Relaxed structures: P63/mmc GaS(0001) on P63/mmc Sc2O2S(0001)

7 cells of GaS(0001) on 7 of Sc2O2S(0001), with [5-1-40] along [5-4-10]; the film is strained by −1.4% and −1.4% in the plane and +1.1% along its normal. The learned potential PET-MAD placed the film on the substrate, for up to three pairs of terminations. DFT then relaxed up to 6 Å on each side of the interface, with the rest of the substrate held and the rest of the film rigid, and the same atoms of each slab alone.

The interface (42 Ga, 42 O, 63 S and 42 Sc atoms), relaxed in r2SCAN+rVV10:
189
Lattice="-1.7637 9.1644 0 -7.0548 -6.1096 0 0 0 53.76" pbc="T T F"
O -7.058 -4.072 6.642
O -5.294 -1.017 6.642
O -1.766 -1.017 6.642
O -7.057 2.038 6.642
O -3.53 2.038 6.642
O -5.294 5.092 6.642
O -1.766 5.092 6.642
Sc -7.059 -2.037 7.219
Sc -3.532 -2.037 7.219
Sc -5.295 1.018 7.219
Sc -1.768 1.018 7.219
Sc -7.059 4.072 7.219
Sc -3.532 4.073 7.219
Sc -1.768 7.127 7.219
S -5.295 -3.056 9.002
S -7.059 -0.001 9.002
S -3.531 -0.001 9.002
S -0.004 -0.001 9.002
S -5.295 3.054 9.002
S -1.768 3.054 9.002
S -3.531 6.108 9.002
Sc -7.058 -2.038 10.791
Sc -3.531 -2.038 10.791
Sc -5.294 1.017 10.791
Sc -1.767 1.016 10.791
Sc -7.058 4.071 10.791
Sc -3.531 4.071 10.791
Sc -1.767 7.126 10.791
O -7.059 -4.073 11.306
O -5.295 -1.019 11.306
O -1.768 -1.019 11.306
O -7.059 2.036 11.306
O -3.531 2.036 11.306
O -5.295 5.091 11.306
O -1.768 5.091 11.306
O -7.055 -2.036 12.937
O -3.527 -2.037 12.937
O -5.291 1.018 12.937
O -1.764 1.018 12.937
O -7.055 4.073 12.937
O -3.527 4.073 12.937
O -1.764 7.128 12.937
Sc -7.055 -4.073 13.46
Sc -5.291 -1.018 13.46
Sc -1.764 -1.018 13.46
Sc -7.055 2.037 13.46
Sc -3.527 2.037 13.46
Sc -5.291 5.091 13.46
Sc -1.764 5.091 13.46
S -5.291 -3.055 15.253
S -7.055 0 15.253
S -3.527 0 15.253
S 0 0 15.253
S -5.291 3.055 15.253
S -1.764 3.055 15.253
S -3.527 6.11 15.253
Sc -7.055 -4.073 17.046
Sc -5.291 -1.018 17.046
Sc -1.764 -1.018 17.046
Sc -7.055 2.037 17.046
Sc -3.527 2.037 17.046
Sc -5.291 5.091 17.046
Sc -1.764 5.091 17.046
O -7.055 -2.036 17.569
O -3.527 -2.037 17.569
O -5.291 1.018 17.569
O -1.764 1.018 17.569
O -7.055 4.073 17.569
O -3.527 4.073 17.569
O -1.764 7.128 17.569
O -7.055 -4.073 19.198
O -5.291 -1.018 19.198
O -1.763 -1.017 19.198
O -7.055 2.037 19.198
O -3.527 2.037 19.199
O -5.291 5.092 19.197
O -1.764 5.092 19.198
Sc -7.057 -2.035 19.711
Sc -3.528 -2.034 19.711
Sc -5.292 1.02 19.712
Sc -1.765 1.02 19.715
Sc -7.056 4.075 19.711
Sc -3.529 4.075 19.712
Sc -1.764 7.13 19.711
S -7.055 -6.105 21.505
S -5.291 -3.058 21.501
S -7.054 -0.001 21.498
S -3.526 -0.001 21.509
S -5.288 3.057 21.502
S -1.767 3.052 21.506
S -3.532 6.114 21.501
Sc -7.056 -2.04 23.275
Sc -3.524 -2.035 23.288
Sc -5.285 1.015 23.285
Sc -1.764 1.026 23.318
Sc -7.05 4.08 23.281
Sc -3.532 4.08 23.285
Sc -1.761 7.137 23.27
O -5.296 -1.041 23.836
O -7.031 2.036 23.828
O -1.782 5.106 23.819
O -7.052 -4.066 23.854
O -1.753 -1.005 23.851
O -3.53 2.036 23.856
O -5.293 5.099 23.851
S -5.543 -3.522 26.833
S -5.047 -0.013 26.841
S -1.769 1.27 26.809
S -4.541 3.463 26.826
S -4.046 6.938 26.834
S -7.832 2.15 26.854
S -1.25 4.759 26.86
Ga -6.816 -5.115 27.93
Ga -6.291 -1.634 27.942
Ga -3.025 -0.324 27.924
Ga -5.802 1.868 27.937
Ga -2.529 3.155 27.925
Ga -5.298 5.345 27.935
Ga -2.029 6.655 27.941
Ga -6.81 -5.12 30.373
Ga -6.299 -1.632 30.38
Ga -3.027 -0.322 30.372
Ga -5.8 1.862 30.377
Ga -2.526 3.164 30.371
Ga -5.297 5.348 30.374
Ga -2.024 6.658 30.378
S -5.55 -3.523 31.473
S -5.046 -0.032 31.473
S -1.77 1.278 31.473
S -7.817 2.15 31.473
S -4.542 3.459 31.473
S -1.266 4.769 31.473
S -4.038 6.951 31.473
S -6.807 -5.122 34.659
S -6.303 -1.631 34.659
S -3.028 -0.321 34.659
S -5.799 1.861 34.659
S -2.524 3.17 34.659
S -5.295 5.352 34.659
S -2.02 6.661 34.659
Ga -5.547 -3.522 35.758
Ga -5.044 -0.031 35.758
Ga -1.768 1.279 35.758
Ga -7.815 2.151 35.758
Ga -4.54 3.461 35.758
Ga -1.264 4.77 35.758
Ga -4.036 6.952 35.758
Ga -5.55 -3.524 38.194
Ga -5.046 -0.032 38.194
Ga -1.77 1.277 38.194
Ga -7.817 2.15 38.194
Ga -4.542 3.459 38.194
Ga -1.266 4.768 38.194
Ga -4.038 6.95 38.194
S -6.809 -5.123 39.29
S -6.305 -1.632 39.29
S -3.03 -0.323 39.29
S -5.801 1.859 39.29
S -2.526 3.168 39.29
S -5.298 5.35 39.29
S -2.022 6.659 39.29
S -5.549 -3.521 42.478
S -5.045 -0.03 42.478
S -1.77 1.279 42.478
S -7.817 2.152 42.478
S -4.541 3.461 42.478
S -1.266 4.771 42.478
S -4.037 6.952 42.478
Ga -6.807 -5.122 43.573
Ga -6.303 -1.63 43.573
Ga -3.028 -0.321 43.573
Ga -5.799 1.861 43.573
Ga -2.524 3.17 43.573
Ga -5.295 5.352 43.573
Ga -2.02 6.661 43.573
Ga -6.806 -5.122 46.017
Ga -6.303 -1.63 46.017
Ga -3.027 -0.321 46.017
Ga -5.799 1.861 46.017
Ga -2.523 3.17 46.017
Ga -5.295 5.352 46.017
Ga -2.019 6.661 46.017
S -5.547 -3.52 47.117
S -5.043 -0.029 47.117
S -1.767 1.28 47.117
S -7.814 2.153 47.117
S -4.539 3.462 47.117
S -1.264 4.771 47.117
S -4.035 6.953 47.117

The strained slab of P63/mmc GaS(0001) alone (42 Ga and 42 S atoms), relaxed in r2SCAN+rVV10:
84
Lattice="-1.7637 9.1644 0 -7.0548 -6.1096 0 0 0 33.6" pbc="T T F"
S -5.548 -3.524 6.657
S -5.044 -0.033 6.657
S -1.768 1.277 6.657
S -7.815 2.15 6.657
S -4.54 3.459 6.657
S -1.265 4.768 6.657
S -4.036 6.95 6.657
Ga -6.808 -5.124 7.758
Ga -6.304 -1.633 7.758
Ga -3.028 -0.324 7.758
Ga -5.8 1.858 7.758
Ga -2.524 3.167 7.758
Ga -5.296 5.349 7.758
Ga -2.021 6.658 7.758
Ga -6.808 -5.124 10.201
Ga -6.304 -1.632 10.201
Ga -3.029 -0.323 10.201
Ga -5.8 1.859 10.201
Ga -2.525 3.168 10.201
Ga -5.296 5.35 10.201
Ga -2.021 6.659 10.201
S -5.55 -3.523 11.299
S -5.046 -0.032 11.299
S -1.77 1.278 11.299
S -7.817 2.15 11.299
S -4.542 3.459 11.299
S -1.266 4.769 11.299
S -4.038 6.951 11.299
S -6.807 -5.122 14.485
S -6.303 -1.631 14.485
S -3.028 -0.321 14.485
S -5.799 1.861 14.485
S -2.524 3.17 14.485
S -5.295 5.352 14.485
S -2.02 6.661 14.485
Ga -5.547 -3.522 15.583
Ga -5.044 -0.031 15.583
Ga -1.768 1.279 15.583
Ga -7.815 2.151 15.583
Ga -4.54 3.461 15.583
Ga -1.264 4.77 15.583
Ga -4.036 6.952 15.583
Ga -5.55 -3.524 18.02
Ga -5.046 -0.032 18.02
Ga -1.77 1.277 18.02
Ga -7.817 2.15 18.02
Ga -4.542 3.459 18.02
Ga -1.266 4.768 18.02
Ga -4.038 6.95 18.02
S -6.809 -5.123 19.116
S -6.305 -1.632 19.116
S -3.03 -0.323 19.116
S -5.801 1.859 19.116
S -2.526 3.168 19.116
S -5.298 5.35 19.116
S -2.022 6.659 19.116
S -5.549 -3.521 22.303
S -5.045 -0.03 22.303
S -1.77 1.279 22.303
S -7.817 2.152 22.303
S -4.541 3.461 22.303
S -1.266 4.771 22.303
S -4.037 6.952 22.303
Ga -6.807 -5.122 23.399
Ga -6.303 -1.63 23.399
Ga -3.028 -0.321 23.399
Ga -5.799 1.861 23.399
Ga -2.524 3.17 23.399
Ga -5.295 5.352 23.399
Ga -2.02 6.661 23.399
Ga -6.806 -5.122 25.843
Ga -6.303 -1.63 25.843
Ga -3.027 -0.321 25.843
Ga -5.799 1.861 25.843
Ga -2.523 3.17 25.843
Ga -5.295 5.352 25.843
Ga -2.019 6.661 25.843
S -5.547 -3.52 26.943
S -5.043 -0.029 26.943
S -1.767 1.28 26.943
S -7.814 2.153 26.943
S -4.539 3.462 26.943
S -1.264 4.771 26.943
S -4.035 6.953 26.943
